Relaxed structures from a DFT study of S at the coincidence interface of Rh(111) with Ti-terminated TiN(111)

They can include metastable forms and reference structures, such as a clean host or a free molecule. Learned potentials proposed many of the starting structures, and made any amorphous part.

A periodic cell (N39Rh95STi52), relaxed in r2SCAN with the first 42 atoms held:
187
Lattice="10.7495 0 0 -5.3747 9.3093 0 5.3747 -3.1031 22.6404" pbc="T T T"
N -0.007 6.211 18.443
N 8.236 -2.382 18.465
N 11.131 -1.672 18.489
N 14.062 -0.972 18.465
N 6.213 -0.243 18.474
N 9.096 0.505 18.489
N 11.999 1.18 18.489
N 4.157 1.887 18.52
N 7.029 2.67 18.52
N 9.928 3.368 18.465
N 2.043 4.051 18.474
N 4.915 4.766 18.52
N 7.847 5.515 18.474
Ti 10.742 0.004 19.644
Ti 12.8 -2.107 19.669
Ti 4.987 -1.451 19.657
Ti 7.885 -0.723 19.669
Ti 2.906 0.68 19.663
Ti 5.868 1.402 19.665
Ti 8.7 2.19 19.663
Ti 11.541 2.843 19.669
Ti 3.639 3.527 19.665
Ti 6.594 4.395 19.665
Ti 9.505 5.058 19.657
Ti 1.61 5.716 19.657
Ti 4.495 6.453 19.663
Rh 3.951 -0.752 21.787
Rh 6.628 -0.761 21.791
Rh 9.431 -0.79 21.755
Rh 12.085 -0.733 21.755
Rh 8.003 1.464 21.804
Rh 10.709 1.537 21.755
Rh 2.626 1.647 21.804
Rh 9.418 3.81 21.787
Rh 1.387 3.95 21.791
Rh 8.087 6.134 21.791
Rh -0.007 6.211 21.763
Rh 5.473 6.212 21.804
Rh 2.733 6.264 21.787
Rh 5.28 1.582 21.918
Rh 6.732 3.795 21.918
Rh 4.089 3.946 21.918
Rh -0.006 1.567 1.424
Rh 2.687 1.583 1.409
Rh 5.411 1.576 1.404
Rh 8.086 1.556 1.41
Rh 1.32 3.882 1.442
Rh 4.037 3.888 1.408
Rh 6.726 3.918 1.406
Rh 2.728 6.199 1.446
Rh 5.405 6.245 1.412
Rh -2.67 6.272 1.442
Rh 1.401 8.534 1.438
Rh 4.072 8.545 1.423
Rh -4.008 8.589 1.425
Rh -1.307 8.597 1.444
Rh -1.368 3.897 1.451
Rh 0.016 6.23 1.482
Rh 1.375 0.827 3.615
Rh 4.068 0.828 3.613
Rh 6.752 0.812 3.611
Rh 9.436 0.81 3.613
Rh 0.015 3.138 3.627
Rh 2.716 3.139 3.616
Rh 5.406 3.139 3.608
Rh 8.078 3.135 3.618
Rh -1.325 5.469 3.631
Rh 1.377 5.456 3.626
Rh 4.075 5.456 3.615
Rh 6.749 5.469 3.614
Rh -2.653 7.815 3.616
Rh 0.039 7.803 3.624
Rh 2.736 7.785 3.616
Rh 5.423 7.799 3.606
Rh 2.732 0.052 5.805
Rh 5.433 0.053 5.801
Rh 8.129 0.056 5.798
Rh 10.805 0.058 5.805
Rh 1.386 2.377 5.824
Rh 4.072 2.366 5.808
Rh 6.764 2.381 5.804
Rh 9.451 2.384 5.812
Rh 0.041 4.701 5.804
Rh 2.731 4.688 5.799
Rh 5.409 4.699 5.811
Rh 8.093 4.713 5.809
Rh -1.305 7.043 5.792
Rh 1.403 7.032 5.775
Rh 4.092 7.037 5.789
Rh 6.757 7.041 5.802
Rh 0.033 6.286 7.943
Rh 4.119 -0.695 7.986
Rh 6.819 -0.686 7.963
Rh 9.492 -0.716 7.993
Rh 12.163 -0.705 8.013
Rh 2.753 1.601 8.011
Rh 5.449 1.611 8.001
Rh 8.116 1.632 8.006
Rh 10.79 1.622 8.021
Rh 4.088 3.887 8.008
Rh 6.754 3.939 7.999
Rh 9.422 3.958 8.002
Rh 2.802 6.246 7.952
Rh 5.44 6.247 8.005
Rh 8.102 6.291 7.982
Rh 1.378 3.927 8.074
S 1.468 5.732 9.747
Rh -1.277 5.573 10.203
Rh 0.193 7.804 10.176
Rh 2.856 7.768 10.233
Rh 1.373 0.84 10.302
Rh 4.167 0.815 10.28
Rh 6.864 0.837 10.28
Rh 9.486 0.807 10.301
Rh 2.699 3.087 10.291
Rh 5.436 3.14 10.309
Rh -0.044 3.164 10.285
Rh 8.098 3.25 10.28
Rh 4.082 5.404 10.261
Rh 6.787 5.551 10.277
Rh 5.49 7.817 10.306
Rh -2.565 7.897 10.276
Ti 1.635 5.721 12.154
Ti 4.85 -1.432 12.411
Ti 7.781 -0.691 12.399
Ti 10.723 -0.017 12.417
Ti 2.843 0.713 12.396
Ti 5.732 1.445 12.412
Ti 8.654 2.096 12.393
Ti 0.844 2.821 12.423
Ti 3.734 3.598 12.416
Ti 6.588 4.256 12.41
Ti 9.461 4.902 12.423
Ti 4.533 6.467 12.396
Ti 7.393 7.125 12.402
N 0.412 4.524 13.518
N 3.261 5.262 13.54
N 1.189 7.379 13.512
N 9.454 -1.184 13.561
N 12.374 -0.505 13.574
N 4.509 0.229 13.588
N 7.402 0.961 13.601
N 10.326 1.66 13.579
N 2.487 2.376 13.599
N 5.351 3.096 13.621
N 8.232 3.78 13.607
N 6.154 5.943 13.588
N 9.054 6.63 13.556
Ti -0.015 6.185 14.723
Ti 2.846 6.914 14.736
Ti 11.123 -1.685 14.792
Ti 3.278 -0.975 14.783
Ti 6.169 -0.238 14.775
Ti 9.07 0.476 14.79
Ti 11.98 1.176 14.8
Ti 4.118 1.896 14.789
Ti 7.004 2.622 14.79
Ti 9.902 3.319 14.786
Ti 2.048 4.065 14.75
Ti 4.935 4.766 14.792
Ti 7.82 5.476 14.784
N 12.79 -2.16 16.028
N 4.944 -1.445 16.011
N 7.831 -0.719 16.018
N 10.73 -0.004 16.032
N 2.882 0.703 16.038
N 5.772 1.426 16.047
N 8.67 2.15 16.039
N 11.571 2.862 16.022
N 3.7 3.577 16.039
N 6.587 4.294 16.047
N 9.496 5.008 16.014
N 1.634 5.726 16.002
N 4.51 6.443 16.025
Ti 6.597 -1.905 17.264
Ti 9.484 -1.188 17.265
Ti 12.389 -0.491 17.267
Ti 4.543 0.231 17.288
Ti 7.441 0.965 17.286
Ti 10.335 1.677 17.27
Ti 2.471 2.377 17.283
Ti 5.362 3.104 17.316
Ti 8.258 3.832 17.287
Ti 0.411 4.538 17.268
Ti 3.284 5.252 17.277
Ti 6.175 5.973 17.287
Ti 9.084 6.674 17.274

A periodic cell (N39Rh95STi52), relaxed in r2SCAN with the first 42 atoms held:
187
Lattice="10.7495 0 0 -5.3747 9.3093 0 5.3747 -3.1031 22.6404" pbc="T T T"
N -0.007 6.211 18.443
N 8.236 -2.382 18.465
N 11.131 -1.672 18.489
N 14.062 -0.972 18.465
N 6.213 -0.243 18.474
N 9.096 0.505 18.489
N 11.999 1.18 18.489
N 4.157 1.887 18.52
N 7.029 2.67 18.52
N 9.928 3.368 18.465
N 2.043 4.051 18.474
N 4.915 4.766 18.52
N 7.847 5.515 18.474
Ti 10.742 0.004 19.644
Ti 12.8 -2.107 19.669
Ti 4.987 -1.451 19.657
Ti 7.885 -0.723 19.669
Ti 2.906 0.68 19.663
Ti 5.868 1.402 19.665
Ti 8.7 2.19 19.663
Ti 11.541 2.843 19.669
Ti 3.639 3.527 19.665
Ti 6.594 4.395 19.665
Ti 9.505 5.058 19.657
Ti 1.61 5.716 19.657
Ti 4.495 6.453 19.663
Rh 3.951 -0.752 21.787
Rh 6.628 -0.761 21.791
Rh 9.431 -0.79 21.755
Rh 12.085 -0.733 21.755
Rh 8.003 1.464 21.804
Rh 10.709 1.537 21.755
Rh 2.626 1.647 21.804
Rh 9.418 3.81 21.787
Rh 1.387 3.95 21.791
Rh 8.087 6.134 21.791
Rh -0.007 6.211 21.763
Rh 5.473 6.212 21.804
Rh 2.733 6.264 21.787
Rh 5.28 1.582 21.918
Rh 6.732 3.795 21.918
Rh 4.089 3.946 21.918
Rh -0.02 1.544 1.425
Rh 8.069 1.538 1.408
Rh 2.668 1.561 1.41
Rh 5.392 1.556 1.403
Rh -1.383 3.878 1.447
Rh 1.304 3.86 1.44
Rh 4.019 3.867 1.406
Rh 6.709 3.9 1.406
Rh 2.711 6.179 1.446
Rh 5.388 6.225 1.41
Rh -2.686 6.255 1.439
Rh 1.383 8.516 1.437
Rh 4.055 8.524 1.422
Rh -4.028 8.562 1.428
Rh -1.328 8.576 1.446
Rh 0 6.211 1.482
Rh 1.345 0.781 3.622
Rh 4.04 0.792 3.617
Rh 6.723 0.783 3.604
Rh 9.406 0.777 3.61
Rh -0.011 3.104 3.621
Rh 2.686 3.111 3.612
Rh 5.376 3.111 3.603
Rh 8.05 3.107 3.612
Rh -1.351 5.437 3.63
Rh 1.349 5.43 3.63
Rh 4.042 5.424 3.613
Rh 6.72 5.436 3.614
Rh -2.681 7.773 3.623
Rh 0.011 7.769 3.627
Rh 2.702 7.754 3.617
Rh 5.384 7.757 3.614
Rh 2.7 -0.002 5.808
Rh 5.384 0.019 5.788
Rh 8.081 0.019 5.787
Rh 10.752 0 5.803
Rh 1.347 2.311 5.793
Rh 4.033 2.327 5.799
Rh 6.723 2.347 5.8
Rh 9.41 2.342 5.804
Rh 0.003 4.655 5.8
Rh 2.691 4.652 5.818
Rh 5.367 4.66 5.808
Rh 8.056 4.672 5.809
Rh -1.333 6.991 5.803
Rh 1.361 6.994 5.8
Rh 4.031 6.984 5.802
Rh 6.714 6.992 5.812
Rh 6.739 -0.705 7.929
Rh 4.095 -0.77 7.996
Rh 9.404 -0.777 7.982
Rh 12.111 -0.759 8.005
Rh 2.721 1.523 8.002
Rh 10.738 1.54 8
Rh 5.391 1.57 7.994
Rh 8.067 1.596 7.993
Rh 1.35 3.806 7.953
Rh 4.031 3.851 8.001
Rh 6.701 3.906 8.001
Rh 9.387 3.926 7.995
Rh 0.039 6.216 7.971
Rh 2.679 6.193 8.014
Rh 5.359 6.197 8.003
Rh 8.057 6.245 7.989
Rh 6.813 0.872 10.232
Rh 1.256 5.175 10.155
Rh -1.308 5.627 10.18
Rh -2.634 7.861 10.246
Rh 4.206 0.685 10.273
Rh 9.388 0.74 10.285
Rh 1.305 0.765 10.281
Rh -0.123 3.032 10.251
Rh 2.677 2.962 10.269
Rh 5.384 3.108 10.313
Rh 8.052 3.244 10.272
Rh 3.936 5.32 10.285
Rh 6.719 5.51 10.275
Rh 0.624 7.653 10.271
Rh 5.424 7.779 10.294
S 3.103 7.45 10.447
Ti 4.856 -1.395 12.343
Ti 7.778 -0.666 12.38
Ti 10.743 0.011 12.421
Ti 2.85 0.736 12.365
Ti 5.737 1.452 12.408
Ti 8.672 2.109 12.379
Ti 0.871 2.873 12.391
Ti 3.747 3.605 12.411
Ti 6.606 4.26 12.407
Ti 9.503 4.931 12.388
Ti 1.682 5.79 12.403
Ti 4.572 6.468 12.45
Ti 7.406 7.128 12.4
N 0.435 4.555 13.539
N -1.676 6.652 13.537
N 9.474 -1.167 13.558
N 12.39 -0.491 13.562
N 4.515 0.242 13.577
N 7.418 0.981 13.583
N 10.348 1.686 13.561
N 2.496 2.393 13.593
N 5.364 3.104 13.615
N 8.257 3.8 13.588
N 3.302 5.273 13.584
N 6.181 5.949 13.598
N 1.196 7.426 13.554
Ti -0.018 6.22 14.74
Ti 11.145 -1.67 14.794
Ti 3.289 -0.957 14.765
Ti 6.186 -0.236 14.756
Ti 9.082 0.487 14.781
Ti 11.994 1.192 14.784
Ti 4.128 1.906 14.784
Ti 7.019 2.628 14.783
Ti 9.923 3.342 14.771
Ti 2.068 4.068 14.772
Ti 4.944 4.771 14.792
Ti 7.832 5.485 14.776
Ti 2.882 6.943 14.782
N 12.801 -2.151 16.023
N 4.947 -1.43 16.012
N 7.839 -0.701 16.02
N 10.739 0.006 16.025
N 2.889 0.71 16.032
N 5.78 1.435 16.042
N 8.681 2.16 16.031
N 11.578 2.868 16.022
N 3.712 3.58 16.045
N 6.602 4.297 16.046
N 9.504 5.017 16.012
N 1.641 5.738 16.013
N 4.527 6.452 16.035
Ti 6.599 -1.899 17.272
Ti 9.49 -1.18 17.269
Ti 12.395 -0.486 17.265
Ti 4.547 0.235 17.285
Ti 7.444 0.97 17.282
Ti 10.339 1.681 17.265
Ti 2.475 2.377 17.282
Ti 5.368 3.108 17.316
Ti 8.264 3.833 17.286
Ti 0.413 4.542 17.273
Ti 3.289 5.253 17.289
Ti 6.179 5.977 17.284
Ti 9.084 6.679 17.273

A periodic cell (N39Rh95STi52), relaxed in r2SCAN with the first 42 atoms held:
187
Lattice="10.7495 0 0 -5.3747 9.3093 0 5.3747 -3.1031 22.6404" pbc="T T T"
N -0.007 6.211 18.443
N 8.236 -2.382 18.465
N 11.131 -1.672 18.489
N 14.062 -0.972 18.465
N 6.213 -0.243 18.474
N 9.096 0.505 18.489
N 11.999 1.18 18.489
N 4.157 1.887 18.52
N 7.029 2.67 18.52
N 9.928 3.368 18.465
N 2.043 4.051 18.474
N 4.915 4.766 18.52
N 7.847 5.515 18.474
Ti 10.742 0.004 19.644
Ti 12.8 -2.107 19.669
Ti 4.987 -1.451 19.657
Ti 7.885 -0.723 19.669
Ti 2.906 0.68 19.663
Ti 5.868 1.402 19.665
Ti 8.7 2.19 19.663
Ti 11.541 2.843 19.669
Ti 3.639 3.527 19.665
Ti 6.594 4.395 19.665
Ti 9.505 5.058 19.657
Ti 1.61 5.716 19.657
Ti 4.495 6.453 19.663
Rh 3.951 -0.752 21.787
Rh 6.628 -0.761 21.791
Rh 9.431 -0.79 21.755
Rh 12.085 -0.733 21.755
Rh 8.003 1.464 21.804
Rh 10.709 1.537 21.755
Rh 2.626 1.647 21.804
Rh 9.418 3.81 21.787
Rh 1.387 3.95 21.791
Rh 8.087 6.134 21.791
Rh -0.007 6.211 21.763
Rh 5.473 6.212 21.804
Rh 2.733 6.264 21.787
Rh 5.28 1.582 21.918
Rh 6.732 3.795 21.918
Rh 4.089 3.946 21.918
Rh -0.044 1.548 1.42
Rh 8.046 1.54 1.407
Rh 2.649 1.562 1.41
Rh 5.371 1.558 1.406
Rh -1.405 3.881 1.444
Rh 1.284 3.862 1.438
Rh 4.002 3.868 1.405
Rh 6.689 3.901 1.405
Rh 2.691 6.18 1.445
Rh 5.368 6.228 1.409
Rh -2.707 6.259 1.438
Rh 1.362 8.519 1.437
Rh 4.033 8.526 1.421
Rh -4.05 8.567 1.42
Rh -1.349 8.578 1.446
Rh -0.019 6.213 1.48
Rh 1.31 0.791 3.61
Rh 4.002 0.796 3.615
Rh 6.695 0.783 3.613
Rh 9.375 0.78 3.609
Rh -0.044 3.105 3.619
Rh 2.654 3.108 3.609
Rh 5.344 3.114 3.607
Rh 8.02 3.112 3.613
Rh -1.384 5.441 3.627
Rh 1.316 5.426 3.626
Rh 4.009 5.429 3.61
Rh 6.688 5.443 3.608
Rh -2.717 7.782 3.618
Rh -0.024 7.772 3.624
Rh 2.669 7.754 3.612
Rh 5.352 7.766 3.608
Rh 2.651 0.008 5.809
Rh 5.351 0.019 5.792
Rh 8.031 0.018 5.785
Rh 10.711 0.01 5.8
Rh 1.303 2.319 5.809
Rh 3.995 2.326 5.8
Rh 6.682 2.346 5.8
Rh 9.364 2.341 5.808
Rh 2.644 4.642 5.799
Rh -0.046 4.654 5.798
Rh 5.326 4.659 5.796
Rh 8.008 4.677 5.802
Rh -1.386 7.003 5.797
Rh 1.312 6.987 5.788
Rh 3.987 6.989 5.792
Rh 6.664 6.999 5.796
Rh -0.053 6.217 7.942
Rh 6.721 -0.755 7.958
Rh 9.348 -0.771 7.974
Rh 12.036 -0.757 7.994
Rh 4.039 -0.741 7.984
Rh 2.661 1.546 8.012
Rh 5.358 1.58 7.992
Rh 8.005 1.586 8
Rh 10.674 1.552 8.016
Rh 1.282 3.844 7.98
Rh 3.983 3.855 7.988
Rh 6.645 3.914 7.998
Rh 9.314 3.916 7.99
Rh 2.635 6.174 7.979
Rh 5.285 6.198 7.976
Rh 7.977 6.251 7.971
Rh 1.21 5.37 10.148
Rh 0.096 7.745 10.14
Rh -1.419 5.536 10.159
Rh 2.752 7.664 10.235
Rh 1.246 0.795 10.3
Rh 4.103 0.793 10.256
Rh 6.76 0.768 10.253
Rh 9.341 0.779 10.293
Rh 2.577 3.025 10.287
Rh -0.158 3.113 10.265
Rh 5.333 3.129 10.296
Rh 7.971 3.223 10.283
Rh 3.854 5.314 10.26
Rh 6.567 5.585 10.277
Rh -2.574 7.888 10.291
S 5.865 7.795 10.56
Ti 4.89 -1.395 12.396
Ti 7.833 -0.669 12.383
Ti 10.728 0.026 12.44
Ti 2.867 0.732 12.398
Ti 5.757 1.462 12.4
Ti 8.687 2.121 12.392
Ti 0.871 2.865 12.397
Ti 3.759 3.594 12.405
Ti 6.621 4.253 12.41
Ti 9.538 4.919 12.397
Ti 1.744 5.787 12.384
Ti 4.582 6.456 12.357
Ti 7.456 7.106 12.467
N 9.498 -1.183 13.542
N 0.461 4.55 13.545
N 1.219 7.425 13.536
N 12.398 -0.499 13.567
N 4.533 0.251 13.582
N 7.428 0.979 13.589
N 10.359 1.685 13.569
N 2.506 2.39 13.596
N 5.38 3.11 13.615
N 8.276 3.802 13.591
N 3.335 5.266 13.575
N 6.193 5.951 13.596
N -1.641 6.644 13.555
Ti 0.004 6.208 14.745
Ti 11.149 -1.675 14.794
Ti 3.305 -0.958 14.786
Ti 6.196 -0.228 14.769
Ti 9.091 0.493 14.788
Ti 12.004 1.187 14.793
Ti 4.144 1.909 14.785
Ti 7.031 2.636 14.791
Ti 9.938 3.333 14.779
Ti 2.084 4.063 14.771
Ti 4.961 4.782 14.78
Ti 7.859 5.474 14.785
Ti 2.897 6.942 14.764
N 12.808 -2.154 16.028
N 4.96 -1.431 16.015
N 7.85 -0.704 16.02
N 10.746 0.003 16.029
N 2.897 0.711 16.035
N 5.789 1.438 16.044
N 8.687 2.159 16.034
N 11.589 2.868 16.024
N 3.723 3.583 16.044
N 6.609 4.299 16.046
N 9.514 5.014 16.017
N 1.657 5.736 16.011
N 4.535 6.449 16.031
Ti 6.606 -1.899 17.271
Ti 9.493 -1.183 17.266
Ti 12.397 -0.487 17.27
Ti 4.551 0.236 17.286
Ti 7.449 0.968 17.282
Ti 10.343 1.68 17.267
Ti 2.478 2.377 17.284
Ti 5.37 3.108 17.316
Ti 8.268 3.834 17.288
Ti 0.417 4.543 17.274
Ti 3.294 5.253 17.285
Ti 6.184 5.976 17.286
Ti 9.09 6.68 17.275

A periodic cell (N39Rh95STi52), relaxed in r2SCAN with the first 42 atoms held:
187
Lattice="10.7495 0 0 -5.3747 9.3093 0 5.3747 -3.1031 22.6404" pbc="T T T"
N -0.007 6.211 18.443
N 8.236 -2.382 18.465
N 11.131 -1.672 18.489
N 14.062 -0.972 18.465
N 6.213 -0.243 18.474
N 9.096 0.505 18.489
N 11.999 1.18 18.489
N 4.157 1.887 18.52
N 7.029 2.67 18.52
N 9.928 3.368 18.465
N 2.043 4.051 18.474
N 4.915 4.766 18.52
N 7.847 5.515 18.474
Ti 10.742 0.004 19.644
Ti 12.8 -2.107 19.669
Ti 4.987 -1.451 19.657
Ti 7.885 -0.723 19.669
Ti 2.906 0.68 19.663
Ti 5.868 1.402 19.665
Ti 8.7 2.19 19.663
Ti 11.541 2.843 19.669
Ti 3.639 3.527 19.665
Ti 6.594 4.395 19.665
Ti 9.505 5.058 19.657
Ti 1.61 5.716 19.657
Ti 4.495 6.453 19.663
Rh 3.951 -0.752 21.787
Rh 6.628 -0.761 21.791
Rh 9.431 -0.79 21.755
Rh 12.085 -0.733 21.755
Rh 8.003 1.464 21.804
Rh 10.709 1.537 21.755
Rh 2.626 1.647 21.804
Rh 9.418 3.81 21.787
Rh 1.387 3.95 21.791
Rh 8.087 6.134 21.791
Rh -0.007 6.211 21.763
Rh 5.473 6.212 21.804
Rh 2.733 6.264 21.787
Rh 5.28 1.582 21.918
Rh 6.732 3.795 21.918
Rh 4.089 3.946 21.918
Rh -0.044 1.544 1.419
Rh 8.05 1.536 1.406
Rh 2.648 1.559 1.409
Rh 5.375 1.554 1.407
Rh -1.406 3.873 1.445
Rh 1.284 3.857 1.438
Rh 4.002 3.865 1.407
Rh 6.691 3.898 1.407
Rh 2.694 6.174 1.446
Rh 5.369 6.222 1.411
Rh -2.705 6.253 1.439
Rh 1.365 8.513 1.438
Rh 4.034 8.521 1.422
Rh -4.049 8.562 1.421
Rh -1.347 8.573 1.442
Rh -0.018 6.207 1.482
Rh 1.314 0.783 3.607
Rh 4.01 0.791 3.61
Rh 6.695 0.778 3.609
Rh 9.373 0.771 3.61
Rh -0.042 3.095 3.623
Rh 2.66 3.102 3.612
Rh 5.344 3.103 3.61
Rh 8.013 3.101 3.618
Rh -1.383 5.436 3.63
Rh 1.321 5.42 3.626
Rh 4.015 5.421 3.616
Rh 6.687 5.435 3.611
Rh 2.677 7.747 3.618
Rh -2.713 7.776 3.611
Rh -0.016 7.766 3.62
Rh 5.355 7.76 3.612
Rh 2.656 0.002 5.791
Rh 5.359 0.007 5.788
Rh 8.045 0.006 5.8
Rh 10.714 0.002 5.807
Rh 1.299 2.315 5.795
Rh 3.996 2.314 5.812
Rh 6.675 2.325 5.824
Rh 9.358 2.33 5.803
Rh -0.045 4.642 5.788
Rh 2.652 4.635 5.8
Rh 5.33 4.651 5.808
Rh 8.007 4.66 5.799
Rh -1.379 6.983 5.779
Rh 1.324 6.974 5.79
Rh 4 6.977 5.808
Rh 6.672 6.994 5.802
Rh 4.029 -0.797 7.909
Rh -0.037 6.185 7.937
Rh 6.723 -0.774 7.952
Rh 9.377 -0.79 8.013
Rh 12.064 -0.75 8.007
Rh 5.322 1.538 8.041
Rh 2.632 1.551 7.995
Rh 8.013 1.572 8.009
Rh 10.677 1.561 8.001
Rh 1.283 3.841 7.968
Rh 3.982 3.839 8.008
Rh 6.653 3.894 7.995
Rh 9.318 3.906 7.983
Rh 2.648 6.157 7.983
Rh 5.323 6.192 8.008
Rh 7.994 6.238 7.967
Rh 0.104 7.703 10.138
Rh 1.247 5.349 10.155
Rh -1.41 5.554 10.156
Rh 2.754 -1.305 10.262
Rh 9.358 0.748 10.315
Rh 1.204 0.841 10.263
Rh 6.771 0.76 10.274
Rh 2.606 3.031 10.273
Rh -0.158 3.12 10.255
Rh 5.335 3.145 10.31
Rh 7.986 3.196 10.274
Rh 3.939 5.367 10.267
Rh 6.66 5.527 10.278
Rh 2.736 7.663 10.259
Rh 5.393 7.799 10.299
S 4.409 0.503 10.395
Ti 2.895 0.758 12.33
Ti 4.895 -1.426 12.431
Ti 7.848 -0.674 12.407
Ti 10.762 0.001 12.412
Ti 5.763 1.477 12.43
Ti 8.696 2.12 12.392
Ti 0.873 2.867 12.389
Ti 3.756 3.61 12.411
Ti 6.62 4.263 12.413
Ti 9.529 4.924 12.392
Ti 1.733 5.788 12.396
Ti 4.58 6.475 12.388
Ti 7.423 7.123 12.384
N 12.413 -0.481 13.543
N 0.455 4.55 13.542
N -1.663 6.652 13.545
N 9.497 -1.171 13.567
N 4.534 0.25 13.574
N 7.429 0.987 13.595
N 10.365 1.681 13.563
N 2.506 2.392 13.587
N 5.377 3.116 13.624
N 8.275 3.806 13.588
N 3.327 5.27 13.594
N 6.194 5.957 13.592
N 1.22 7.428 13.55
Ti 11.152 -1.671 14.786
Ti 3.296 -0.951 14.767
Ti 6.197 -0.224 14.775
Ti 9.101 0.498 14.791
Ti 12.006 1.19 14.777
Ti 4.138 1.907 14.783
Ti 7.036 2.643 14.796
Ti 9.937 3.343 14.777
Ti 2.076 4.062 14.773
Ti 4.958 4.783 14.789
Ti 7.856 5.492 14.77
Ti 0.001 6.206 14.752
Ti 2.89 6.943 14.776
N 12.809 -2.148 16.021
N 4.955 -1.429 16.013
N 7.848 -0.699 16.025
N 10.752 0.007 16.025
N 2.897 0.712 16.028
N 5.787 1.441 16.045
N 8.689 2.162 16.036
N 11.588 2.866 16.023
N 3.721 3.581 16.044
N 6.61 4.305 16.047
N 9.511 5.016 16.016
N 1.652 5.735 16.015
N 4.537 6.454 16.034
Ti 6.604 -1.898 17.275
Ti 9.495 -1.181 17.266
Ti 12.398 -0.485 17.264
Ti 4.551 0.236 17.287
Ti 7.448 0.971 17.285
Ti 10.343 1.682 17.266
Ti 2.478 2.377 17.282
Ti 5.369 3.107 17.318
Ti 8.267 3.837 17.287
Ti 0.417 4.543 17.275
Ti 3.293 5.253 17.287
Ti 6.185 5.977 17.284
Ti 9.088 6.681 17.273
